Relaxed surfaces of Cu2ThTi2O7 (Pnnm)

Miller indices refer to the conventional cell with roughly a = 5.4 Å, b = 5.4 Å, c = 20.7 Å. A slab's termination, or an adsorbate's site, needn't be the most stable one. Unless it was free, the lattice is the bulk crystal's, which may come from another functional.

A (112) slab (24 Cu, 84 O, 12 Th and 24 Ti atoms), relaxed in r2SCAN with the first 56 atoms held:
144
Lattice="7.6084 0 0 -0.014 22.0997 0 0 0 28.4279" pbc="T T F"
O 7.373 11.515 11.928
O 4.06 11.46 12.079
O 1.875 18.299 12.078
Th 1.914 7.137 12.384
Th 5.722 7.105 12.472
O 3.576 2.782 12.777
O 5.747 18.042 12.779
O 0.263 2.726 12.928
O 0.014 8.749 13.025
O 3.818 8.671 12.997
O 3.811 19.721 12.997
O 0.007 19.799 13.025
Cu 4.61 1.323 13.172
Cu 0.799 12.374 13.172
Ti 1.91 20.2 13.158
Ti 5.712 20.191 13.183
Cu 1.13 1.213 13.475
Ti 0.004 4.44 13.472
Ti 3.835 4.441 13.47
O 5.724 4.517 13.499
Cu 4.927 12.261 13.475
O 5.717 15.567 13.499
O 5.633 21.967 13.559
O 1.92 5.069 13.702
O 1.913 16.119 13.702
O 1.99 21.798 14.02
O 4.195 6.454 14.245
O 7.253 6.477 14.183
Th 3.862 17.515 14.216
Th 7.572 17.516 14.212
O 1.835 13.233 14.408
O 1.92 7.863 14.726
O 1.913 18.913 14.726
O 5.724 8.415 14.929
O 5.801 13.064 14.869
O 5.717 19.465 14.929
Cu 6.521 0.671 14.953
Ti 0.004 8.491 14.958
Ti 3.835 8.491 14.956
Cu 2.71 11.719 14.953
Ti 5.721 14.84 15.245
Cu 3.04 0.558 15.256
Cu 6.837 11.609 15.256
Ti 1.915 14.831 15.27
O 3.825 4.183 15.403
O 0.021 4.261 15.431
O 3.818 15.233 15.403
O 0.014 15.311 15.431
O 3.576 10.205 15.5
O 5.686 16.989 15.649
O 0.263 10.15 15.651
Th 1.925 5.795 16.044
Th 5.725 5.827 15.956
O 7.387 1.472 16.349
O 1.95 16.732 16.35
O 4.074 1.417 16.5
O 3.898 7.149 8.319
O -0.005 7.163 8.325
Cu 5.92 4.069 8.922
Th 5.736 8.473 8.936
O 0.102 4.189 9.037
Th 1.946 8.432 9.058
O 4.11 4.137 9.221
O 1.839 19.479 9.293
O 3.926 21.089 9.327
O 7.389 21.081 9.342
O 7.593 9.833 9.352
O 3.878 9.854 9.351
Cu 0.919 2.633 9.506
Ti 1.989 21.346 9.669
Ti 0.075 5.873 9.787
Ti 3.823 5.854 9.796
O 1.962 5.989 9.782
O 1.858 1.121 9.864
Ti 5.699 21.517 9.88
Cu 4.555 2.504 10.018
O 2.013 16.992 9.998
O 5.749 6.486 10.136
O 5.711 17.562 10.155
O 5.64 1.091 10.533
Th 0.084 18.729 10.614
Th 3.686 18.669 10.609
O 3.44 7.775 10.738
Cu 3.995 14.437 10.66
O 5.815 14.597 10.732
O 0.432 7.755 10.754
O 2.162 14.351 11.105
O 5.733 9.171 11.155
O 1.927 9.771 11.225
O 5.69 20.195 11.153
Ti 0.03 9.828 11.32
Ti 3.825 9.816 11.328
Cu 2.599 1.936 11.398
Cu 6.528 13.049 11.382
O 1.953 20.914 11.382
Cu 6.821 1.946 11.648
Ti 1.919 16.104 11.561
Ti 5.755 16.191 11.653
O 0.033 5.466 11.784
O 3.829 5.529 11.815
Cu 2.812 12.76 11.771
O 0.027 16.549 11.786
O 3.829 16.649 11.88
O -0.003 18.369 16.546
O 0.03 7.422 16.554
O 3.759 7.506 16.598
O 3.799 18.469 16.645
Cu 1.028 0.188 16.674
Cu 4.631 10.947 16.804
Ti 5.681 18.831 16.787
Ti 1.906 18.919 16.88
Ti 3.826 3.216 16.963
Ti 7.602 3.248 16.974
O 1.894 14.072 17.02
Cu 4.916 21.994 17.038
O 1.904 3.197 17.139
Cu 1.225 10.943 17.079
O 5.703 3.541 17.218
O 5.755 14.815 17.264
O 1.66 20.675 17.313
O 0.142 5.157 17.693
O 3.602 5.176 17.651
O 5.615 20.434 17.682
Th 0.152 16.344 17.831
Th 3.751 16.278 17.816
Cu 7.435 20.596 17.75
O 5.842 11.785 17.902
O 5.669 6.659 18.255
O 5.727 17.455 18.274
O 1.862 6.937 18.419
Ti 0.026 7.044 18.366
Ti 3.778 7.025 18.374
O 1.806 18.024 18.44
Cu 6.848 10.322 18.47
Ti 5.755 13.468 18.528
O 2.042 11.745 18.579
Ti 1.866 13.622 18.733
Cu 2.925 10.174 18.96
O 4.058 13.911 19.058
O 7.531 13.891 19.069
O 1.997 15.511 19.105
O 7.352 8.686 19.216
O 3.715 8.578 19.43
Cu 5.524 8.713 19.564

A (112) slab (24 Cu, 84 O, 12 Th and 24 Ti atoms), relaxed in r2SCAN:
144
Lattice="7.6084 0 0 -0.014 22.0997 0 0 0 26.2466" pbc="T T F"
Th 2.039 8.643 8.05
O 7.552 4.162 8.219
O 1.994 6.216 8.218
O 0.313 10.032 8.241
O 3.961 4.116 8.287
O 1.833 19.606 8.284
O 3.97 21.131 8.284
Cu 0.862 2.652 8.411
O 3.612 10.171 8.382
O 7.325 21.035 8.358
O 1.87 1.165 8.639
Ti 2.099 21.444 8.681
Cu 4.887 2.694 8.824
Ti 3.792 5.721 8.903
Ti 0.01 5.752 8.903
O 2.017 17.168 8.931
Ti 5.7 21.596 8.9
O 5.742 6.211 9.035
O 5.673 17.659 9.087
O 5.789 1.216 9.399
O 0.395 7.776 9.482
O 3.551 7.808 9.506
O 5.546 14.64 9.639
Th 3.657 18.817 9.584
Th 0.027 18.887 9.557
Cu 3.765 14.24 9.719
O 1.962 14.461 9.742
Ti 7.568 9.771 9.971
Cu 1.047 12.926 9.967
Cu 2.705 2.041 10.085
O 5.757 9.281 10.139
Ti 3.946 9.873 10.119
Cu 6.237 13.026 10.14
O 5.634 20.261 10.177
O 1.935 9.582 10.312
Ti 1.892 16.179 10.395
O 2.127 21.017 10.412
Cu 6.951 2.03 10.542
O 7.414 11.614 10.519
Ti 5.717 16.256 10.464
O -0.002 16.544 10.624
O 0.213 5.549 10.718
O 3.628 5.578 10.738
O 3.799 16.781 10.816
O 4.219 11.551 10.913
O 1.738 18.453 11.094
Th 5.711 7.155 11.293
Th 1.922 7.296 11.36
O 3.492 2.827 11.583
Cu 2.86 12.542 11.7
O 0.372 2.786 11.829
O 5.846 18.093 11.76
Cu 4.572 1.402 11.943
O 3.898 8.679 11.94
O 7.571 8.729 11.958
O 3.799 19.64 11.973
O 0.006 20.018 11.969
O 5.723 4.527 12.157
Cu 0.408 12.245 12.208
Ti 1.893 20.193 12.201
Cu 1.336 1.305 12.289
O 5.702 15.551 12.305
Ti 5.695 20.185 12.254
Ti 3.845 4.443 12.411
Ti 7.596 4.467 12.414
Cu 5.19 12.186 12.361
O 5.47 21.996 12.45
O 1.919 16.071 12.531
O 1.919 5.081 12.655
O 4.264 6.453 13.135
O 7.183 6.479 13.112
Th 3.839 17.518 13.14
Th 7.595 17.513 13.106
O 2.055 21.854 13.072
O 1.77 13.177 13.175
O 1.92 7.851 13.592
O 1.906 18.96 13.716
Ti -0.006 8.489 13.835
Ti 3.852 8.465 13.832
O 5.964 13.035 13.797
Cu 6.258 0.746 13.886
O 5.731 19.481 13.942
Cu 3.431 0.687 14.039
Cu 2.503 11.626 13.958
Ti 1.932 14.838 14.046
Ti 5.739 14.847 13.993
O 5.725 8.404 14.09
O 3.876 4.203 14.288
O 7.55 4.253 14.306
Cu 6.875 11.53 14.303
O 3.82 15.013 14.278
O 0.026 15.392 14.274
O 3.467 10.146 14.418
Cu 0.98 0.39 14.547
O 5.588 16.938 14.487
O 0.347 10.105 14.664
Th 1.917 5.636 14.887
Th 5.737 5.777 14.953
O 2.088 16.578 15.153
O 7.229 1.381 15.334
O 0.026 18.25 15.431
O 0.211 7.353 15.509
O 3.626 7.383 15.528
O 3.827 18.488 15.622
O 4.033 1.318 15.727
Cu 4.496 10.902 15.705
O 1.698 14.014 15.834
Ti 5.717 18.776 15.783
O 1.904 3.35 15.934
Ti 1.933 18.853 15.851
Ti 7.501 3.059 16.128
O 5.691 3.651 16.108
O 5.799 14.77 16.069
Cu 5.196 22.005 16.106
Cu 1.135 10.891 16.161
Cu 2.792 0.006 16.28
Ti 3.88 3.161 16.276
O 1.863 20.57 16.505
Cu 0.06 20.791 16.528
O 5.887 20.391 16.608
O 0.288 5.124 16.74
Th 3.798 16.145 16.69
Th 0.168 16.215 16.663
O 3.444 5.156 16.765
O 5.658 11.716 16.847
O 5.705 6.721 17.212
O 5.761 17.372 17.16
Ti 0.047 7.211 17.344
Ti 3.829 7.18 17.343
Ti 5.733 13.436 17.347
O 1.808 17.864 17.316
Cu 6.56 10.237 17.423
O 1.969 11.766 17.608
Ti 1.726 13.587 17.566
Cu 2.977 10.28 17.836
O 0.228 2.76 17.865
O 4.109 13.997 17.889
O 3.526 2.9 18.006
O 1.845 6.716 18.029
O 3.895 8.77 18.028
O 7.487 8.816 17.96
O 7.464 13.9 17.962
O 1.992 15.426 17.962
Th 1.801 4.289 18.197

A (111) slab (24 Cu, 84 O, 12 Th and 24 Ti atoms), relaxed in r2SCAN with the first 55 atoms held:
144
Lattice="7.6084 0 0 -3.8112 21.0945 0 0 0 27.0637" pbc="T T F"
Th 1.911 9.51 11.442
Cu 3.026 4.215 11.552
Cu 1.116 14.762 11.557
O 1.913 0.435 11.664
O 0.007 11.142 11.693
O 3.811 11.224 11.708
O 5.717 1.013 11.77
O -1.976 15.878 12.312
O -0.235 5.301 12.474
O 4.06 5.272 12.633
O 1.99 15.789 12.795
Ti 0.024 7.054 12.877
O 1.913 7.133 12.892
Ti 3.801 7.053 12.878
Ti -1.896 17.598 12.89
Ti 1.91 17.603 12.865
O 1.875 19.79 12.899
O 5.717 7.711 12.998
O 0.007 18.017 12.954
O 3.811 18.098 12.969
Cu 0.799 3.93 13.11
Cu -1.102 14.478 13.105
O 3.441 9.181 13.234
O 0.384 9.169 13.299
Cu 4.927 3.873 13.428
Cu 3.026 14.421 13.423
O -1.892 10.639 13.535
O 0.014 0.252 13.564
O 3.818 0.333 13.579
Ti 5.721 0.752 13.643
O 1.913 11.217 13.641
O -1.861 19.655 13.634
Ti 1.915 0.747 13.668
O 1.835 2.561 13.738
Ti 0.024 11.297 13.655
Ti 3.801 11.297 13.656
O -0.235 13.078 13.9
O 4.06 13.049 14.059
O 5.801 2.472 14.221
O 0.014 7.127 14.825
O 3.818 7.208 14.84
O -1.892 17.337 14.763
O 1.913 17.916 14.869
Cu 2.71 3.589 14.976
Cu 0.799 14.135 14.981
Th 1.914 8.841 15.091
Th -0.037 19.38 15.135
Th 3.862 19.379 15.139
Th 5.722 8.824 15.184
Cu 6.837 3.529 15.294
Cu 4.927 14.076 15.298
O 3.818 10.456 15.435
O 1.913 20.843 15.406
O 1.92 0.327 15.512
O 0.014 10.538 15.45
O 0.369 6.09 8.719
O -1.615 16.668 8.713
O 1.564 16.411 8.777
O 3.477 5.999 8.897
Cu -0.724 4.657 8.991
Cu -2.666 15.184 8.951
O 5.721 7.915 9.147
O 3.781 18.484 9.123
Ti 0.061 7.833 9.24
Ti 1.872 18.094 9.218
Ti -1.907 18.425 9.221
O 0.081 18.741 9.197
Ti 3.784 7.709 9.255
O 1.956 8.266 9.256
Cu 4.486 4.588 9.391
Cu 1.656 4.809 9.429
Cu 2.573 15.025 9.359
Cu -0.309 15.405 9.375
O -1.954 20.398 9.458
O -0.107 9.845 9.594
O 4.012 9.945 9.559
O 5.773 3.289 9.748
O 3.883 13.771 9.748
O 3.86 1.066 9.823
O 0.046 1.218 9.839
O 1.94 11.606 9.842
O -1.828 11.827 9.898
Ti 3.811 11.773 9.947
O 2.006 20.443 9.875
Ti 1.938 1.309 10.024
Ti 5.752 1.343 10.015
Ti 0.036 11.942 10.036
O 0.248 13.781 10.229
O 2.105 3.157 10.297
O 1.92 18.07 11.029
O 0.013 7.81 11.091
O 3.838 7.83 11.096
Th 5.748 9.544 11.144
O -1.894 18.473 11.102
Th 0.083 20.052 11.223
Cu 6.452 4.216 11.294
Cu 4.622 14.728 11.252
Th 3.778 20.037 11.26
O 1.623 15.171 16.293
O 3.469 4.587 16.35
O 0.085 4.475 16.702
Ti 3.803 6.353 16.718
O -1.854 14.988 16.747
Ti -1.921 16.905 16.673
Ti 1.919 16.934 16.734
O 0.014 17.556 16.749
O -2.147 19.033 16.716
Ti -0.039 6.395 16.75
O 5.702 6.392 16.762
O 1.894 7.029 16.759
O 3.832 17.005 16.757
O -0.4 8.458 16.905
O 4.234 8.488 16.937
O 2.357 19.027 17
Cu 4.143 3.005 17.149
Cu 2.197 13.567 17.124
Cu 1.342 3.187 17.199
Cu -0.594 13.684 17.168
O 1.916 9.884 17.281
O 0.028 20.469 17.287
Ti 1.965 0.153 17.461
O -1.889 10.487 17.548
Ti 0.03 10.607 17.48
Ti 3.818 10.567 17.5
O -3.755 20.998 17.519
Ti 1.941 21.077 17.506
Cu 6.547 3.154 17.584
Cu 4.598 13.693 17.596
O 0.421 12.306 17.742
O 5.399 1.739 17.809
O 3.434 12.301 17.848
O 2.332 1.825 17.871
O 3.758 6.69 18.642
O 1.858 17.204 18.638
O -1.862 17.307 18.622
O 0.034 6.707 18.656
Th 5.708 8.214 18.699
Th 3.863 18.765 18.667
Th 1.908 8.151 18.806
Th 0.016 18.703 18.794
O -1.84 20.058 19.135
O 0.06 9.529 19.18
O 3.765 9.544 19.192
O 1.874 20.109 19.201

A (110) slab (24 Cu, 84 O, 12 Th and 24 Ti atoms), relaxed in r2SCAN with the first 52 atoms held:
144
Lattice="7.6084 0 0 0 20.7487 0 0 0 26.7098" pbc="T T F"
Cu 0.799 5.187 11.291
Cu 0.799 15.562 11.291
Cu 4.927 5.188 11.614
Cu 4.927 15.561 11.614
O 5.686 0 12.028
O 1.835 3.954 12.156
O 1.835 16.795 12.156
O 0.014 1.651 12.401
O 3.818 1.734 12.401
Ti 1.915 2.157 12.415
Ti 5.721 2.157 12.388
O 0.014 8.64 12.401
O 3.818 8.723 12.401
Th 1.914 10.374 12.354
Th 5.722 10.374 12.448
O 3.818 12.025 12.401
O 0.014 12.108 12.401
Ti 1.915 18.592 12.415
Ti 5.721 18.592 12.388
O 3.818 19.015 12.401
O 0.014 19.098 12.401
O 5.801 3.954 12.647
O 5.801 16.795 12.647
O 1.95 0 12.775
Cu 2.71 5.188 13.189
Cu 2.71 15.561 13.189
Cu 6.837 5.187 13.511
Cu 6.837 15.562 13.511
O 3.576 6.421 14.223
O 3.576 14.328 14.223
Th 0.065 0 14.306
Th 3.775 0 14.301
O 5.724 1.488 14.304
O 1.92 2.076 14.304
Ti 0.004 8.217 14.305
Ti 3.835 8.217 14.303
O 5.724 8.298 14.304
O 1.92 8.886 14.304
O 4.195 10.374 14.337
O 7.253 10.374 14.27
O 1.92 11.862 14.304
Ti 0.004 12.531 14.305
Ti 3.835 12.531 14.303
O 5.724 12.45 14.304
O 1.92 18.673 14.304
O 5.724 19.261 14.304
O 0.263 6.421 14.384
O 0.263 14.328 14.384
Cu 4.61 5.187 15.096
Cu 4.61 15.562 15.096
Cu 1.13 5.188 15.418
Cu 1.13 15.561 15.418
O 6.039 3.944 8.268
O 6.039 16.805 8.268
Cu 0.333 4.023 8.373
Cu 0.333 16.726 8.373
O 2.175 0 8.533
O 0.116 1.658 8.536
O 0.116 19.091 8.536
O 3.973 1.852 8.573
O 2.142 3.826 8.598
O 3.858 8.907 8.572
O 7.569 8.944 8.571
O 3.858 11.842 8.572
O 7.569 11.805 8.571
O 2.142 16.923 8.598
O 3.973 18.897 8.573
Ti 2.023 1.961 8.691
Ti 5.796 2.184 8.704
Th 5.708 10.374 8.681
Ti 5.796 18.565 8.704
Ti 2.023 18.788 8.691
Th 1.901 10.374 8.796
O 5.778 0 9.03
Cu 6.323 5.317 9.488
Cu 6.323 15.432 9.488
Cu 3.051 5.106 9.562
Cu 3.051 15.642 9.562
Th 0.007 0 10.402
Th 3.937 0 10.38
Ti 3.798 8.226 10.414
Ti 0.012 8.259 10.436
O 1.912 8.317 10.352
O 1.912 12.432 10.352
Ti 0.012 12.49 10.436
Ti 3.798 12.523 10.414
O 1.964 1.572 10.508
O 5.816 2.137 10.495
O 4.047 6.39 10.467
O 7.332 6.474 10.507
O 5.705 8.912 10.49
O 5.705 11.837 10.49
O 7.332 14.275 10.507
O 4.047 14.358 10.467
O 5.816 18.611 10.495
O 1.964 19.176 10.508
O 0.391 10.374 10.619
O 3.397 10.374 10.57
O 1.719 0 15.884
O 6.031 0 16.207
O 3.809 1.538 16.212
O 5.464 3.943 16.213
O 3.77 8.508 16.187
O 0.065 8.57 16.215
O 0.065 12.178 16.215
O 3.77 12.241 16.187
O 5.464 16.805 16.213
O 3.809 19.21 16.212
O 0.02 1.933 16.298
Ti 5.71 2.143 16.29
Ti 1.892 2.17 16.269
Ti 1.892 18.579 16.269
Ti 5.71 18.606 16.29
O 0.02 18.816 16.298
Th 1.936 10.374 16.374
Th 5.713 10.374 16.35
O 1.895 4.004 16.688
O 1.895 16.745 16.688
Cu 3.147 5.227 17.331
Cu 3.147 15.522 17.331
Cu 5.921 5.442 17.388
Cu 5.921 15.307 17.388
Cu 0.753 5.162 17.75
O 3.692 10.374 17.836
Cu 0.753 15.587 17.75
Th 7.597 0 17.873
Th 3.836 0 17.983
Ti 3.841 8.23 17.99
Ti 0.024 8.295 18.024
O 0.168 10.374 17.955
Ti 0.024 12.454 18.024
Ti 3.841 12.519 17.99
O 1.93 1.39 18.076
O 4.19 6.46 18.114
O 5.719 8.732 18.112
O 5.719 12.016 18.112
O 4.19 14.288 18.114
O 1.93 19.359 18.076
O 5.665 1.496 18.153
O 1.93 8.366 18.237
O 1.93 12.383 18.237
O 5.665 19.252 18.153
O 7.281 6.502 18.303
O 7.281 14.246 18.303
